Relaxed structures from a DFT study of the Σ13 (111) twist grain boundary in diamond-cubic Si

They can include metastable forms and reference structures, such as a clean host or a free molecule. Learned potentials proposed many of the starting structures, and made any amorphous part.

One form of the boundary (Si260), relaxed in r2SCAN:
260
Lattice="13.8801 0 0 6.9401 12.0206 0 -6.5838 -1.9514 31.6681" pbc="T T T"
Si 11.504 2.276 1.137
Si 7.737 3.238 1.131
Si 14.167 5.097 1.145
Si 15.755 11.535 1.125
Si 5.065 0.502 1.211
Si 1.385 1.425 1.175
Si 4.017 4.2 1.201
Si 10.427 6.008 1.179
Si 6.661 6.915 1.217
Si 16.801 7.836 1.203
Si 13.063 8.789 1.217
Si 9.328 9.726 1.221
Si 19.435 10.588 1.17
Si 13.139 0.713 1.878
Si 9.336 1.685 1.851
Si 12.04 4.437 1.904
Si 8.302 5.369 1.928
Si 13.621 10.969 1.901
Si 5.612 2.652 2.009
Si 1.883 3.587 1.997
Si 14.65 7.24 1.987
Si 10.922 8.172 2.033
Si 7.18 9.085 1.952
Si 17.298 10.004 2.006
Si 9.885 11.887 1.991
Si 4.539 6.339 2.091
Si 13.193 0.657 4.219
Si 9.345 1.693 4.174
Si 12.055 4.374 4.249
Si 13.618 10.98 4.222
Si 2.962 -0.117 4.339
Si 8.327 5.345 4.263
Si 14.594 7.245 4.342
Si 7.168 9.073 4.29
Si 5.624 2.636 4.398
Si 1.887 3.613 4.371
Si 10.9 8.175 4.434
Si 17.251 10.039 4.386
Si 4.555 6.375 4.517
Si 10.994 0.216 4.916
Si 13.666 2.804 5.039
Si 9.942 3.781 5.04
Si 7.258 1.072 5.099
Si 12.455 6.518 5.134
Si 8.707 7.503 5.097
Si 11.536 10.402 5.094
Si 3.449 2.052 5.161
Si 6.239 4.779 5.164
Si 16.227 5.804 5.202
Si 5.034 8.621 5.205
Si 15.069 9.404 5.151
Si 7.862 11.117 5.173
Si 11.33 1.025 7.081
Si 13.406 2.161 7.3
Si 10.285 3.136 7.301
Si 6.94 5.001 7.419
Si 8.133 7.076 7.361
Si 14.252 9.493 7.398
Si 12.093 10.57 7.385
Si 7.326 1.133 7.474
Si 3.267 2.039 7.527
Si 15.963 6.125 7.536
Si 12.19 6.233 7.486
Si 4.858 9.203 7.528
Si 8.349 10.704 7.532
Si 5.151 0.847 8.311
Si 1.322 0.912 8.312
Si 8.206 3.123 8.304
Si 12.254 3.981 8.291
Si 14.049 7.303 8.344
Si 10.194 7.154 8.442
Si 7.018 8.963 8.369
Si 17.745 11.237 8.419
Si 3.084 4.221 8.527
Si 3.8 7.41 8.518
Si 10.34 9.56 8.464
Si 15.352 11.243 8.471
Si 5.103 5.451 8.746
Si 8.614 2.679 10.627
Si 12.399 3.594 10.632
Si 11.345 -0.293 10.678
Si 1.222 0.758 10.68
Si 5.029 1.471 10.671
Si 9.858 6.403 10.689
Si 13.67 7.217 10.692
Si 7.105 8.989 10.746
Si 14.69 10.959 10.731
Si 2.392 4.319 10.781
Si 3.411 8.03 10.773
Si 10.763 9.951 10.758
Si 5.96 5.335 10.912
Si 10.799 1.965 11.316
Si 8.205 4.833 11.431
Si 13.018 9.39 11.392
Si 6.571 11.185 11.446
Si 3.338 0.093 11.524
Si 7.152 1.053 11.537
Si 0.653 2.898 11.454
Si 11.969 5.735 11.488
Si 4.478 3.65 11.608
Si 1.849 6.5 11.577
Si 9.223 8.441 11.642
Si 16.743 10.2 11.569
Si 5.506 7.502 11.658
Si 10.833 1.96 13.74
Si -0.371 -0.819 13.837
Si 0.687 2.889 13.825
Si 8.196 4.778 13.802
Si 11.947 5.692 13.842
Si 13.022 9.365 13.787
Si 3.366 0.091 13.882
Si 7.131 1.044 13.874
Si 4.45 3.729 13.947
Si 1.805 6.546 13.921
Si 16.734 10.227 13.905
Si 5.506 7.51 13.98
Si 9.232 8.431 13.974
Si 5.53 -0.519 14.619
Si 9.266 0.396 14.598
Si -0.912 1.348 14.597
Si 6.624 3.209 14.629
Si 10.326 4.132 14.573
Si 11.423 7.846 14.633
Si 2.799 2.23 14.682
Si 14.057 5.033 14.659
Si 3.927 5.921 14.723
Si 7.635 6.872 14.705
Si 15.127 8.711 14.691
Si 4.981 9.671 14.717
Si 8.694 10.601 14.69
Si 10.31 4.148 16.946
Si 5.543 -0.532 16.978
Si 9.256 0.398 16.952
Si -0.891 1.359 16.978
Si 2.813 2.223 17.035
Si 6.601 3.197 16.963
Si 0.18 5.036 17.009
Si 7.612 6.86 17.039
Si 11.437 7.84 16.986
Si 8.706 10.588 17.049
Si 3.91 5.937 17.095
Si 15.149 8.721 17.071
Si 4.97 9.673 17.071
Si 5.004 1.638 17.694
Si 8.73 2.559 17.688
Si 12.432 3.523 17.747
Si 9.786 6.341 17.721
Si -2.497 -0.158 17.763
Si 2.289 4.378 17.826
Si 13.549 7.181 17.843
Si 7.105 9.025 17.794
Si 10.871 9.978 17.786
Si 14.607 10.889 17.831
Si 1.214 0.704 17.881
Si 6.04 5.291 17.867
Si 3.403 8.109 17.928
Si 5.013 1.628 20.026
Si 8.73 2.567 20.01
Si -2.506 -0.131 20.099
Si 12.388 3.569 20.092
Si 9.758 6.419 20.06
Si 7.084 9.016 20.131
Si 10.898 9.977 20.144
Si 7.665 -1.116 20.223
Si 2.267 4.334 20.18
Si 6.032 5.236 20.237
Si 13.584 7.172 20.214
Si 1.218 0.679 20.276
Si 3.438 8.104 20.352
Si 8.276 4.734 20.756
Si -0.453 -0.89 20.937
Si 3.473 0.118 20.91
Si 7.131 1.081 20.922
Si 10.826 2.039 20.895
Si 11.844 5.75 20.887
Si 0.566 2.852 20.976
Si 4.378 3.666 20.979
Si 1.838 6.475 21.037
Si 5.622 7.391 21.041
Si 9.207 8.598 20.997
Si 13.014 9.311 20.988
Si 2.892 10.362 20.99
Si 9.133 4.619 22.922
Si 10.437 2.659 23.15
Si 11.153 5.848 23.141
Si -3.509 -1.168 23.249
Si -1.116 -1.174 23.197
Si 3.897 0.509 23.204
Si 4.042 2.915 23.226
Si 7.218 1.106 23.299
Si 0.188 2.766 23.324
Si 1.982 6.088 23.377
Si 6.03 6.946 23.365
Si 9.085 9.222 23.357
Si 12.914 9.157 23.356
Si 5.888 -0.635 24.137
Si 9.379 0.866 24.14
Si -1.727 3.944 24.132
Si 10.969 8.03 24.142
Si 2.047 3.837 24.182
Si 7.297 5.068 24.249
Si 6.911 8.936 24.194
Si 2.143 -0.5 24.283
Si -0.016 0.577 24.27
Si 6.104 2.994 24.307
Si 3.952 6.933 24.367
Si 0.831 7.908 24.369
Si 2.906 9.044 24.588
Si 6.375 -1.048 26.495
Si -0.832 0.666 26.517
Si 9.202 1.448 26.463
Si 1.782 3.551 26.534
Si -1.991 4.266 26.466
Si 7.998 5.29 26.504
Si 10.787 8.017 26.507
Si 2.7 -0.332 26.574
Si 5.53 2.566 26.571
Si 4.294 6.288 26.628
Si 0.571 7.265 26.629
Si 6.978 8.997 26.569
Si 3.243 9.853 26.752
Si 3.336 1.894 27.234
Si 9.681 3.695 27.151
Si -3.014 0.031 27.282
Si -0.357 2.824 27.326
Si 12.35 6.456 27.297
Si 8.612 7.433 27.27
Si 11.275 10.187 27.329
Si 0.619 -0.911 27.446
Si 7.068 0.996 27.378
Si 5.909 4.724 27.405
Si 2.181 5.695 27.419
Si 1.043 9.412 27.449
Si 4.892 8.376 27.494
Si 3.314 1.897 29.635
Si 9.697 3.73 29.577
Si 4.351 -1.818 29.677
Si -3.062 0.065 29.662
Si 7.056 0.984 29.716
Si -0.414 2.829 29.681
Si 5.934 4.7 29.74
Si 12.353 6.482 29.671
Si 8.625 7.417 29.66
Si 0.616 -0.9 29.767
Si 2.196 5.632 29.764
Si 4.901 8.384 29.817
Si 1.097 9.356 29.79
Si 4.908 0.343 30.447
Si -1.519 -1.465 30.543
Si -5.199 -0.519 30.498
Si 1.173 1.28 30.451
Si -2.565 2.233 30.466
Si 7.575 3.154 30.451
Si 3.809 4.061 30.489
Si 0.069 4.972 30.524
Si 10.22 5.869 30.468
Si 6.499 6.831 30.537
Si 2.733 7.794 30.531
Si 12.851 8.645 30.493
Si 9.171 9.567 30.457

One form of the boundary (Si258), relaxed in r2SCAN:
258
Lattice="13.8801 0 0 6.9401 12.0206 0 -1.8676 -6.2086 31.5852" pbc="T T T"
Si 5.36 5.521 1.148
Si 11.725 7.416 1.083
Si 8.063 8.329 1.114
Si 14.429 10.187 1.139
Si 10.693 11.11 1.075
Si 13.88 0.016 1.193
Si 6.396 1.824 1.232
Si 2.649 2.747 1.182
Si 12.759 3.685 1.227
Si 15.474 6.493 1.181
Si 18.16 9.302 1.172
Si 10.128 0.906 1.301
Si 9.102 4.594 1.29
Si 5.893 7.723 1.764
Si 3.214 4.928 1.888
Si 13.314 5.868 1.878
Si 16.024 8.645 1.948
Si 12.29 9.562 1.868
Si 8.57 10.489 1.878
Si 4.239 1.223 1.962
Si 14.386 2.184 2.024
Si 6.939 3.984 2.018
Si 9.637 6.785 1.984
Si 7.98 0.278 2.079
Si 10.687 3.038 2.139
Si 18.711 11.428 2.091
Si 5.899 7.729 4.049
Si 3.253 4.959 4.221
Si 13.327 5.877 4.202
Si 12.279 9.572 4.217
Si 8.561 10.489 4.206
Si 4.191 1.237 4.307
Si 16.027 8.617 4.303
Si 14.381 2.242 4.425
Si 6.926 3.977 4.39
Si 9.645 6.782 4.361
Si 11.791 -0.59 4.509
Si 7.959 0.259 4.479
Si 10.714 3.015 4.541
Si 7.437 6.211 4.944
Si 17.715 7.115 4.969
Si 13.852 8.005 5.024
Si 10.171 8.981 5.032
Si 6.476 9.793 5.009
Si 5.73 -0.31 5.127
Si 2.04 0.602 5.082
Si 4.752 3.38 5.111
Si 15.012 4.475 5.064
Si 8.524 2.427 5.221
Si 11.264 5.226 5.154
Si 16.56 10.718 5.199
Si 12.363 1.539 5.498
Si 6.862 6.858 7.089
Si 4.493 7.028 7.234
Si 4.883 -0.554 7.337
Si 15.071 5.313 7.298
Si 13.911 7.45 7.313
Si 6.801 9.213 7.267
Si 10.557 9.405 7.307
Si 1.522 0.544 7.397
Si 4.473 3.324 7.469
Si 11.46 5.206 7.511
Si 16.67 10.402 7.539
Si 8.468 2.337 7.574
Si 13.316 1.659 7.907
Si 11.683 7.45 8.249
Si 18.552 9.181 8.239
Si 8.589 10.32 8.239
Si 3.518 1.326 8.261
Si 13.432 4.063 8.333
Si 17.269 5.271 8.269
Si 6.568 3.35 8.522
Si 9.663 4.139 8.496
Si 14.927 9.123 8.499
Si 8.674 0.21 8.562
Si 6.627 -0.972 8.744
Si 7.694 5.435 8.684
Si 12.947 0.964 10.359
Si 1.74 -1.864 10.6
Si 2.952 1.706 10.587
Si 13.922 4.528 10.626
Si 3.774 5.483 10.62
Si 11.398 7.41 10.627
Si 18.765 9.205 10.59
Si 15.117 8.408 10.748
Si 9.194 0.069 10.837
Si 6.511 2.795 10.808
Si 10.206 3.735 10.757
Si 7.58 6.37 10.81
Si 5.646 -0.933 10.869
Si 11.393 -0.599 11.322
Si 1.188 0.303 11.318
Si 7.048 8.601 11.342
Si 12.353 3.005 11.431
Si 16.116 3.88 11.355
Si 13.521 6.761 11.405
Si 17.215 7.657 11.446
Si 10.852 9.567 11.417
Si 9.767 5.902 11.531
Si 4.995 1.198 11.583
Si 8.641 2.211 11.608
Si 5.904 4.918 11.579
Si 7.709 -1.536 11.749
Si 11.377 -0.637 13.729
Si 1.192 0.291 13.723
Si 7.046 8.599 13.729
Si 3.873 -2.467 13.807
Si 12.391 3.008 13.788
Si 16.137 3.944 13.75
Si 13.514 6.755 13.785
Si 17.225 7.661 13.812
Si 4.949 1.223 13.915
Si 8.659 2.171 13.937
Si 5.943 4.927 13.912
Si 9.76 5.882 13.86
Si 7.662 -1.542 14.035
Si 13.491 -1.267 14.546
Si 11.901 5.196 14.529
Si 9.82 -2.201 14.639
Si 3.316 -0.312 14.609
Si 10.809 1.479 14.607
Si 14.548 2.425 14.558
Si 8.124 4.353 14.631
Si 15.638 6.111 14.593
Si 9.166 8.033 14.587
Si 12.955 8.914 14.616
Si 7.067 0.625 14.725
Si 4.367 3.37 14.67
Si 5.464 7.094 14.66
Si 13.489 -1.282 16.925
Si 14.586 2.441 16.915
Si 11.886 5.187 16.86
Si 9.133 8.013 16.947
Si 5.998 -3.102 16.969
Si 9.787 -2.221 16.998
Si 3.315 -0.299 16.993
Si 10.829 1.459 16.954
Si 4.404 3.387 17.027
Si 8.143 4.333 16.979
Si 15.637 6.124 16.977
Si 5.461 7.079 17.039
Si 7.051 0.616 17.056
Si 10.293 3.641 17.648
Si 11.29 7.354 17.55
Si 9.193 -0.07 17.725
Si 13.009 0.884 17.674
Si 14.003 4.589 17.67
Si 1.728 -1.849 17.774
Si 5.438 -0.943 17.801
Si 2.815 1.868 17.835
Si 6.562 2.804 17.797
Si 15.079 8.279 17.779
Si 11.906 -2.787 17.856
Si 17.761 5.521 17.862
Si 7.576 6.449 17.856
Si 11.243 7.348 19.836
Si 13.048 0.893 20.006
Si 10.311 3.601 19.977
Si 13.957 4.614 20.002
Si 1.738 -1.845 20.139
Si 9.185 -0.09 20.054
Si 8.1 -3.755 20.169
Si 11.904 -2.789 20.243
Si 5.431 -0.949 20.18
Si 2.837 1.932 20.23
Si 6.599 2.807 20.155
Si 17.765 5.509 20.267
Si 7.56 6.411 20.264
Si 9.758 5.743 20.749
Si 13.306 6.745 20.716
Si 3.835 -2.596 20.837
Si 11.372 -0.558 20.775
Si 8.747 2.077 20.829
Si 12.441 3.016 20.777
Si 0.188 -3.393 20.995
Si 7.554 -1.598 20.958
Si 15.178 0.328 20.965
Si 5.031 1.284 20.96
Si 16.001 4.106 20.998
Si 17.212 7.676 20.985
Si 6.005 4.848 21.226
Si 12.326 6.784 22.841
Si 11.258 0.377 22.901
Si 10.279 5.602 23.024
Si 4.026 -3.312 23.086
Si 9.29 1.673 23.09
Si 12.384 2.462 23.063
Si 10.363 -4.508 23.346
Si 0.4 -3.369 23.346
Si 7.27 -1.638 23.336
Si 1.684 0.541 23.316
Si 5.52 1.749 23.252
Si 15.435 4.486 23.324
Si 5.637 4.152 23.678
Si 2.283 -4.59 24.046
Si 10.484 3.475 24.011
Si 7.492 0.606 24.074
Si 14.48 2.488 24.116
Si 17.43 5.268 24.189
Si 14.07 6.366 24.248
Si 8.395 -3.593 24.278
Si 12.152 -3.401 24.318
Si 5.041 -1.638 24.272
Si 3.882 0.499 24.287
Si 14.459 -1.216 24.352
Si 12.091 -1.046 24.497
Si 6.59 4.273 26.088
Si 2.393 -4.906 26.387
Si 7.688 0.586 26.431
Si 10.429 3.384 26.364
Si 3.94 1.337 26.521
Si 14.201 2.431 26.474
Si 16.913 5.21 26.504
Si 13.223 6.122 26.458
Si 12.476 -3.981 26.577
Si 8.782 -3.17 26.553
Si 5.1 -2.193 26.562
Si 1.237 -1.303 26.616
Si 11.515 -0.399 26.641
Si 8.239 2.797 27.045
Si 10.993 5.553 27.106
Si 7.162 6.402 27.076
Si 9.308 -0.97 27.225
Si 12.027 1.835 27.195
Si 4.572 3.57 27.16
Si 2.926 -2.805 27.282
Si 14.761 4.575 27.279
Si 10.391 -4.677 27.38
Si 6.673 -3.76 27.368
Si 5.626 -0.065 27.384
Si 15.7 0.853 27.364
Si 13.054 -1.917 27.536
Si 8.266 2.774 29.446
Si 0.242 -5.616 29.494
Si 10.972 5.534 29.506
Si 2.928 -2.833 29.638
Si 9.316 -0.973 29.601
Si 12.014 1.828 29.567
Si 4.566 3.628 29.561
Si 14.714 4.589 29.623
Si 10.382 -4.677 29.708
Si 6.663 -3.75 29.718
Si 5.638 -0.056 29.708
Si 15.739 0.884 29.698
Si 13.06 -1.912 29.822
Si 9.851 1.218 30.296
Si 8.825 4.906 30.284
Si 4.524 -4.375 30.446
Si 0.792 -3.49 30.413
Si 3.479 -0.681 30.405
Si 13.593 0.291 30.437
Si 6.193 2.127 30.359
Si 16.304 3.065 30.403
Si 12.556 3.988 30.354
Si 5.073 5.796 30.393
Si 8.259 -5.299 30.51
Si 10.89 -2.517 30.471
Si 7.228 -1.604 30.503

One form of the boundary (Si260), relaxed in r2SCAN:
260
Lattice="13.8801 0 0 6.9401 12.0206 0 -3.1487 -2.8004 31.7037" pbc="T T T"
Si 5.013 0.447 1.127
Si 1.29 1.4 1.108
Si 3.99 4.157 1.128
Si 14.145 5.122 1.105
Si 13.066 8.759 1.093
Si 11.515 2.324 1.192
Si 10.399 6.021 1.179
Si 6.703 6.904 1.246
Si 16.855 7.855 1.225
Si 9.289 9.706 1.195
Si 15.789 11.569 1.203
Si 7.736 3.228 1.261
Si 19.528 10.639 1.274
Si 13.596 10.925 1.772
Si 2.876 -0.136 1.919
Si 5.547 2.588 1.946
Si 15.727 3.562 1.871
Si 12.03 4.517 1.9
Si 14.695 7.264 1.933
Si 9.381 1.706 2.015
Si 4.579 6.274 1.978
Si 10.928 8.191 1.965
Si 17.371 10.026 1.995
Si 13.102 0.795 2.073
Si 8.297 5.36 2.052
Si 7.193 9.047 2.108
Si 13.576 10.915 4.06
Si 15.735 3.595 4.217
Si 12.045 4.568 4.22
Si 2.854 -0.124 4.266
Si 5.495 2.538 4.311
Si 4.624 6.231 4.329
Si 14.73 7.282 4.293
Si 17.345 10.032 4.339
Si 9.398 1.692 4.393
Si 8.323 5.299 4.419
Si 10.918 8.218 4.352
Si 13.124 0.823 4.487
Si 7.161 9.004 4.523
Si 7.178 1.001 4.899
Si 16.351 5.708 5.021
Si 15.153 9.477 5.026
Si 11.461 10.437 5.003
Si 13.635 3.107 5.09
Si 12.594 6.733 5.085
Si 10.982 0.138 5.214
Si 3.289 2.018 5.155
Si 10.034 3.853 5.173
Si 6.186 4.59 5.187
Si 8.838 7.435 5.232
Si 4.936 8.406 5.193
Si 7.764 11.181 5.206
Si 6.897 0.218 7.057
Si 13.34 3.845 7.326
Si 16.738 5.978 7.319
Si 14.876 10.132 7.285
Si 11.788 11.061 7.259
Si 10.92 3.883 7.401
Si 12.743 7.109 7.43
Si 18.012 8.089 7.432
Si 2.716 2.183 7.517
Si 6.231 3.924 7.507
Si 11.024 0.093 7.604
Si 8.973 7.003 7.575
Si 8.036 10.96 7.559
Si 14.579 5.927 8.231
Si 3.032 0.041 8.347
Si 3.982 4.032 8.284
Si 12.9 9.287 8.27
Si 16.931 10.094 8.338
Si 7.447 1.981 8.426
Si 10.933 6.009 8.384
Si 13.231 0.126 8.537
Si 9.92 2.045 8.506
Si 14.356 2.228 8.546
Si 7.264 5.693 8.556
Si 8.001 8.845 8.593
Si 5.961 7.648 8.771
Si 15.118 6.59 10.559
Si 12.643 9.501 10.627
Si 3.015 0.249 10.717
Si 6.808 1.352 10.659
Si 4.024 3.982 10.67
Si 11.381 5.851 10.715
Si 16.401 10.355 10.663
Si -0.764 -0.562 10.8
Si 10.409 2.139 10.807
Si 14.22 2.958 10.795
Si 7.722 5.047 10.802
Si 8.737 8.705 10.837
Si 5.147 7.676 10.932
Si 5.205 -0.3 11.373
Si 3.43 6.116 11.431
Si 14.743 8.808 11.398
Si 8.855 0.523 11.504
Si 2.487 2.416 11.548
Si 6.154 3.434 11.521
Si 13.554 5.143 11.477
Si 10.941 8.054 11.467
Si 12.55 1.541 11.624
Si 9.831 4.31 11.557
Si 18.495 9.855 11.571
Si 8.307 10.853 11.622
Si 7.254 7.118 11.774
Si 5.143 -0.307 13.789
Si 3.467 6.135 13.815
Si 14.725 8.875 13.793
Si 8.819 0.546 13.868
Si 2.464 2.441 13.908
Si 6.141 3.393 13.866
Si 9.877 4.307 13.92
Si 13.606 5.198 13.853
Si 10.96 8.042 13.851
Si 18.47 9.846 13.905
Si 1.373 -1.196 13.957
Si 12.554 1.541 13.956
Si 7.262 7.091 14.062
Si 7.222 -0.998 14.646
Si 8.264 2.733 14.62
Si 13.093 7.382 14.626
Si 16.848 8.284 14.621
Si 10.96 -0.035 14.659
Si 0.828 0.951 14.726
Si 4.591 1.822 14.695
Si 12.026 3.695 14.699
Si 15.765 4.604 14.661
Si 5.608 5.534 14.661
Si 9.412 6.479 14.734
Si 6.72 9.268 14.72
Si 10.471 10.208 14.67
Si 7.2 -0.988 17.033
Si 10.951 -0.048 16.984
Si 8.26 2.742 16.969
Si 12.064 3.686 17.043
Si 1.907 4.616 17.043
Si 5.646 5.525 17.004
Si 13.08 7.398 17.009
Si 16.843 8.27 16.977
Si 6.711 9.255 17.045
Si 0.823 0.936 17.082
Si 4.579 1.838 17.078
Si 9.408 6.487 17.084
Si 10.45 10.218 17.057
Si 10.41 2.129 17.641
Si 5.117 7.679 17.748
Si 16.298 10.416 17.746
Si -0.799 -0.626 17.799
Si 7.794 4.913 17.784
Si 11.531 5.827 17.838
Si 15.207 6.779 17.796
Si 8.852 8.674 17.836
Si 2.947 0.345 17.91
Si 6.711 1.178 17.853
Si 14.204 3.085 17.889
Si 4.066 4.022 17.85
Si 12.528 9.527 17.914
Si 10.417 2.102 19.929
Si 9.365 -1.633 20.082
Si -0.823 -0.635 20.133
Si 7.841 4.911 20.147
Si 5.121 7.679 20.08
Si 6.73 1.166 20.237
Si 4.118 4.077 20.227
Si 11.518 5.786 20.183
Si 15.184 6.804 20.156
Si 8.816 8.697 20.2
Si 2.928 0.412 20.306
Si 14.241 3.104 20.273
Si 12.467 9.521 20.331
Si 12.524 1.544 20.771
Si 8.934 0.515 20.867
Si 9.95 4.173 20.902
Si 3.452 6.262 20.909
Si 7.262 7.081 20.897
Si 18.436 9.782 20.904
Si 1.27 -1.134 21.041
Si 6.29 3.369 20.988
Si 13.648 5.238 21.033
Si 10.863 7.868 21.045
Si 14.656 8.971 20.987
Si 5.028 -0.281 21.077
Si 2.553 2.63 21.145
Si 11.711 1.572 22.932
Si 9.671 0.375 23.11
Si 10.407 3.527 23.148
Si 3.316 6.992 23.158
Si 7.752 7.175 23.198
Si 4.44 9.095 23.167
Si 6.738 3.211 23.319
Si 10.225 7.239 23.278
Si 0.741 -0.874 23.366
Si 4.772 -0.067 23.434
Si 13.69 5.188 23.419
Si 14.639 9.179 23.356
Si 3.092 3.293 23.473
Si 9.636 -1.739 24.145
Si 8.699 2.217 24.128
Si 6.647 9.127 24.099
Si 11.441 5.297 24.197
Si 14.955 7.037 24.187
Si -0.341 1.131 24.272
Si 4.928 2.111 24.274
Si 6.752 5.337 24.303
Si 5.883 -1.841 24.444
Si 2.796 -0.912 24.419
Si 0.934 3.243 24.385
Si 4.331 5.375 24.378
Si 10.775 9.003 24.646
Si 9.907 -1.961 26.497
Si 12.736 0.814 26.511
Si 8.833 1.785 26.471
Si 11.486 4.63 26.517
Si 7.637 5.367 26.531
Si 14.383 7.202 26.549
Si 6.69 9.082 26.49
Si 5.078 2.487 26.618
Si 4.036 6.113 26.614
Si 6.211 -1.217 26.701
Si 2.519 -0.257 26.677
Si 1.32 3.512 26.683
Si 10.494 8.219 26.805
Si 10.51 0.216 27.18
Si 4.548 8.397 27.217
Si 9.349 3.921 27.284
Si 8.273 7.528 27.311
Si 0.326 -0.811 27.364
Si 6.753 1.002 27.351
Si 2.941 1.938 27.411
Si 13.047 2.989 27.375
Si 12.177 6.682 27.392
Si 14.818 9.345 27.438
Si 5.626 4.652 27.484
Si 1.936 5.625 27.487
Si 4.096 -1.695 27.644
Si 10.479 0.173 29.595
Si 4.569 8.425 29.63
Si 0.301 -0.805 29.709
Si 6.744 1.029 29.739
Si 13.092 2.946 29.725
Si 9.374 3.86 29.652
Si 8.291 7.514 29.689
Si 2.977 1.956 29.77
Si 5.642 4.703 29.804
Si 1.945 5.658 29.833
Si 12.125 6.632 29.758
Si 14.796 9.356 29.785
Si 4.075 -1.705 29.931
Si -1.857 -1.419 30.43
Si 9.936 5.992 30.443
Si 1.883 -2.349 30.501
Si 8.382 -0.486 30.509
Si 0.817 1.366 30.479
Si 10.969 2.316 30.458
Si 7.273 3.199 30.525
Si 6.156 6.896 30.512
Si 4.605 0.461 30.61
Si 3.526 4.098 30.599
Si 13.682 5.063 30.576
Si 16.382 7.82 30.596
Si 12.658 8.773 30.577
